Relaxed structures: R-3m NaYS2(10-11) on Pnma MoO3(100)

4 cells of NaYS2(10-11) on 7 of MoO3(100), with [2-31-1] along [012]; the film is strained by −0.4% and −4.1% in the plane and +1.3% along its normal. The learned potential PET-MAD placed the film on the substrate, for up to three pairs of terminations. DFT then relaxed up to 6 Å on each side of the interface, with the rest of the substrate held and the rest of the film rigid, and the same atoms of each slab alone.

The interface (42 Mo, 24 Na, 126 O, 48 S and 24 Y atoms), relaxed in r2SCAN+rVV10:
264
Lattice="3.6869 7.8029 0 -11.0606 3.9015 0 0 0 56" pbc="T T F"
O -10.141 4.014 7.419
O -6.454 4.014 7.419
O -2.768 4.014 7.419
O 0.919 4.014 7.419
O -6.454 7.915 7.419
O -2.768 7.915 7.419
O 0.919 7.915 7.419
Mo -10.141 4.184 9.076
Mo -6.454 4.184 9.076
Mo -2.768 4.184 9.076
Mo 0.919 4.184 9.076
Mo -6.454 8.085 9.076
Mo -2.767 8.085 9.076
Mo 0.919 8.085 9.076
O -2.769 2.015 9.292
O 0.918 2.015 9.292
O -6.456 5.917 9.292
O -2.769 5.917 9.292
O 0.918 5.917 9.292
O -6.456 9.818 9.292
O -2.769 9.818 9.292
O -8.299 3.886 9.617
O -4.612 3.886 9.617
O -0.925 3.886 9.617
O -8.299 7.787 9.617
O -4.612 7.787 9.617
O -0.925 7.788 9.617
O 2.762 7.787 9.617
O -10.143 3.903 11.454
O -6.456 3.903 11.454
O -2.769 3.903 11.454
O 0.917 3.903 11.454
O -6.456 7.804 11.454
O -2.769 7.804 11.454
O 0.917 7.804 11.454
O -4.614 1.88 11.753
O -0.927 1.88 11.753
O -8.3 5.781 11.753
O -4.614 5.781 11.753
O -0.927 5.781 11.753
O -8.3 9.682 11.753
O -4.614 9.682 11.753
Mo -8.297 3.609 11.981
Mo -4.61 3.609 11.981
Mo -0.923 3.609 11.981
Mo -8.297 7.511 11.981
Mo -4.61 7.511 11.981
Mo -0.923 7.511 11.981
Mo 2.764 7.511 11.981
O -8.296 3.767 13.646
O -4.609 3.767 13.646
O -0.922 3.767 13.646
O -8.295 7.669 13.646
O -4.609 7.669 13.646
O -0.922 7.669 13.646
O 2.765 7.669 13.646
O -2.765 1.817 14.241
O -10.139 5.718 14.241
O -6.452 5.718 14.241
O -2.765 5.718 14.241
O 0.922 5.718 14.241
O -6.452 9.62 14.241
O -2.765 9.62 14.241
Mo -2.765 1.651 15.907
Mo -10.139 5.553 15.907
Mo -6.452 5.553 15.907
Mo -2.765 5.553 15.907
Mo 0.922 5.553 15.907
Mo -6.452 9.454 15.907
Mo -2.765 9.454 15.907
O -10.139 3.819 16.129
O -6.452 3.819 16.129
O -2.765 3.819 16.129
O 0.922 3.819 16.129
O -6.452 7.721 16.129
O -2.765 7.721 16.129
O 0.922 7.721 16.129
O -4.609 1.95 16.437
O -0.922 1.95 16.437
O -8.295 5.852 16.437
O -4.609 5.852 16.437
O -0.922 5.852 16.437
O 2.765 5.852 16.437
O -4.609 9.753 16.437
O -2.765 1.951 18.258
O 0.922 1.951 18.258
O -6.452 5.853 18.258
O -2.765 5.853 18.258
O 0.922 5.853 18.258
O -6.452 9.754 18.258
O -2.765 9.754 18.258
O -8.296 3.984 18.566
O -4.609 3.984 18.566
O -0.922 3.984 18.566
O -8.296 7.885 18.566
O -4.609 7.885 18.566
O -0.922 7.885 18.566
O 2.765 7.885 18.566
Mo -4.609 2.25 18.788
Mo -0.922 2.25 18.788
Mo -8.296 6.152 18.788
Mo -4.609 6.152 18.788
Mo -0.922 6.152 18.788
Mo 2.765 6.152 18.788
Mo -4.609 10.053 18.788
O -4.609 2.085 20.454
O -0.922 2.085 20.454
O -8.296 5.986 20.454
O -4.609 5.986 20.454
O -0.922 5.986 20.454
O 2.765 5.986 20.454
O -4.609 9.888 20.454
O -10.139 4.035 21.049
O -6.452 4.035 21.049
O -2.765 4.036 21.049
O 0.922 4.036 21.049
O -6.452 7.937 21.049
O -2.765 7.937 21.049
O 0.922 7.937 21.049
Mo -10.117 4.196 22.709
Mo -6.443 4.196 22.712
Mo -2.784 4.186 22.71
Mo 0.878 4.186 22.71
Mo -6.46 8.109 22.704
Mo -2.771 8.113 22.708
Mo 0.954 8.103 22.709
O -2.773 2.039 22.943
O 0.93 2.034 22.931
O -6.44 5.934 22.922
O -2.755 5.924 22.935
O 0.9 5.928 22.93
O -6.447 9.849 22.929
O -2.769 9.853 22.93
O -4.615 7.816 23.224
O 2.785 7.865 23.248
O -4.605 3.933 23.315
O -0.952 3.876 23.285
O -8.28 3.96 23.294
O -8.314 7.791 23.251
O -0.913 7.849 23.256
O -6.456 7.753 24.947
O 0.905 3.832 25.024
O -2.79 7.782 24.965
O 0.942 7.822 25.077
O -8.288 9.711 25.076
O -10.128 3.924 25.179
O -6.449 3.939 25.17
O -2.763 3.879 25.23
O -4.604 9.729 25.233
O -0.889 5.739 25.284
O -4.648 1.943 25.444
Mo -0.924 7.472 25.445
Mo -4.618 7.548 25.536
Mo -8.287 7.55 25.482
O -4.596 5.778 25.586
Mo 2.768 7.455 25.629
O -0.925 1.859 25.669
Mo -8.288 3.609 25.674
Mo -0.909 3.615 25.68
Mo -4.617 3.663 25.738
O -8.301 5.8 25.652
O -1.125 7.657 27.105
O -4.741 7.991 27.139
O -8.247 8.114 27.073
O -0.725 3.987 27.32
O 2.719 7.184 27.3
O -8.229 3.491 27.378
O -4.659 3.711 27.457
Na -1.86 9.242 28.491
Na -9.279 7.186 28.712
S -6.854 5.954 29.037
S 0.477 1.175 29.149
S -3.176 6.903 29.158
S 0.452 8.016 29.291
Y -8.336 3.944 29.878
Y -4.625 4.882 29.881
Y 2.735 6.969 29.911
Y -0.954 5.907 30.051
S -6.044 2.727 30.792
S -2.325 3.72 30.816
S 1.382 4.747 30.829
S -6.05 9.598 30.752
Na 0.048 2.373 31.645
Na -7.245 7.228 31.573
Na -3.681 8.201 31.591
Na -3.607 1.419 31.704
S -8.591 4.922 32.45
S -4.917 5.869 32.447
S -1.231 6.882 32.523
S 2.467 7.854 32.492
Y -6.318 3.761 33.333
Y -2.63 4.725 33.334
Y -6.302 10.585 33.309
Y 1.077 5.718 33.372
S -4.02 2.605 34.244
S -0.333 3.58 34.244
S -7.707 8.457 34.244
S -4.02 9.433 34.244
Na -1.624 1.271 35.055
Na -8.998 6.147 35.055
Na -5.311 7.123 35.055
Na -1.624 8.098 35.055
S -10.289 3.837 35.868
S -6.602 4.813 35.868
S -2.915 5.788 35.868
S 0.772 6.763 35.868
Y -4.307 3.673 36.766
Y -0.62 4.649 36.766
Y -7.994 9.525 36.766
Y -4.307 10.501 36.766
S -2.013 2.532 37.663
S -9.387 7.409 37.663
S -5.7 8.384 37.663
S -2.014 9.359 37.663
Na 0.382 1.197 38.475
Na -6.991 6.074 38.475
Na -3.305 7.05 38.475
Na 0.382 8.025 38.475
S -8.282 3.764 39.288
S -4.595 4.739 39.288
S -0.908 5.715 39.288
S 2.779 6.69 39.288
Y -5.987 2.624 40.186
Y -2.3 3.6 40.186
Y 1.387 4.575 40.186
Y -5.987 9.452 40.186
S -3.694 1.483 41.083
S -0.007 2.459 41.083
S -7.381 7.335 41.083
S -3.694 8.311 41.083
Na -8.672 5.026 41.895
Na -4.985 6.001 41.895
Na -1.298 6.976 41.895
Na 2.389 7.952 41.895
S -6.275 3.691 42.708
S -2.589 4.666 42.708
S 1.098 5.642 42.708
S -6.275 10.518 42.708
Y -3.99 2.549 43.61
Y -0.309 3.533 43.605
Y -7.676 8.401 43.61
Y -3.996 9.385 43.605
S -1.677 1.337 44.423
S -9.071 6.218 44.43
S -5.364 7.189 44.423
S -1.697 8.169 44.43
Na -10.38 3.904 45.397
Na -6.641 4.872 45.396
Na -3.006 5.855 45.397
Na 0.733 6.823 45.396
S -4.243 3.512 46.143
S -7.929 9.364 46.143
S -0.611 4.512 46.197
S -4.298 10.364 46.197
Y -1.95 2.208 46.91
Y -9.309 7.171 46.891
Y -5.637 8.06 46.91
Y -1.935 9.122 46.891
S -7.116 6.209 47.948
S 0.258 8.16 47.948
S 0.269 1.411 48.004
S -3.418 7.264 48.004
Na -8.515 4.042 48.493
Na -1.141 5.992 48.493

The strained slab of R-3m NaYS2(10-11) alone (24 Na, 48 S and 24 Y atoms), relaxed in r2SCAN+rVV10:
96
Lattice="3.6869 7.8029 0 -11.0606 3.9015 0 0 0 33.6" pbc="T T F"
Na -9.163 7.181 6.784
Na -1.79 9.132 6.783
S 0.499 1.113 7.329
S -6.887 5.911 7.274
S -3.189 6.967 7.33
S 0.485 7.863 7.274
Y -8.369 4.052 8.386
Y -4.668 5.114 8.366
Y -0.996 6.003 8.386
Y 2.706 7.065 8.366
S -6.007 2.809 9.078
S -2.375 3.811 9.132
S 1.366 4.759 9.078
S -6.061 9.661 9.132
Na -3.612 1.464 9.874
Na 0.018 2.45 9.871
Na -7.299 7.318 9.876
Na -3.667 8.302 9.874
S -8.606 5.003 10.846
S -1.232 6.954 10.846
S -4.94 5.983 10.854
S 2.433 7.934 10.854
Y -6.308 3.787 11.671
Y -2.628 4.771 11.667
Y 1.065 5.737 11.671
Y -6.315 10.624 11.666
S -4.028 2.654 12.568
S -0.342 3.629 12.568
S -7.715 8.506 12.568
S -4.028 9.481 12.568
Na -1.633 1.319 13.379
Na -9.007 6.196 13.379
Na -5.32 7.172 13.379
Na -1.633 8.147 13.379
S -10.297 3.886 14.193
S -6.61 4.862 14.193
S -2.923 5.837 14.193
S 0.764 6.812 14.193
Y -4.315 3.722 15.091
Y -0.629 4.697 15.091
Y -8.002 9.574 15.091
Y -4.315 10.55 15.091
S -2.022 2.581 15.988
S 1.665 3.556 15.988
S -5.709 8.433 15.988
S -2.022 9.408 15.988
Na 0.374 1.246 16.799
Na -7 6.123 16.799
Na -3.313 7.098 16.799
Na 0.374 8.074 16.799
S -8.29 3.813 17.613
S -4.604 4.788 17.613
S -0.917 5.764 17.613
S 2.77 6.739 17.613
Y -5.996 2.673 18.51
Y -2.309 3.649 18.51
Y 1.378 4.624 18.51
Y -5.996 9.501 18.51
S -3.702 1.532 19.408
S -0.015 2.507 19.408
S -7.389 7.384 19.408
S -3.702 8.36 19.408
Na -8.68 5.074 20.219
Na -4.993 6.05 20.219
Na -1.307 7.025 20.219
Na 2.38 8.001 20.219
S -6.284 3.74 21.032
S -2.597 4.715 21.032
S 1.09 5.69 21.032
S -6.284 10.567 21.032
Y -3.998 2.598 21.934
Y -0.318 3.582 21.929
Y -7.685 8.45 21.934
Y -4.005 9.434 21.929
S -1.686 1.385 22.747
S -5.372 7.238 22.747
S -9.08 6.267 22.755
S -1.706 8.217 22.755
Na -10.388 3.953 23.721
Na -6.649 4.921 23.721
Na -3.014 5.904 23.721
Na 0.725 6.872 23.721
S -4.251 3.561 24.467
S -0.619 4.561 24.521
S -7.938 9.413 24.467
S -4.306 10.413 24.521
Y -1.959 2.257 25.234
Y -9.318 7.22 25.215
Y -5.646 8.109 25.234
Y -1.944 9.171 25.215
S 0.261 1.46 26.328
S -7.124 6.258 26.272
S -3.426 7.312 26.328
S 0.25 8.209 26.272
Na -8.523 4.09 26.817
Na -1.149 6.041 26.817
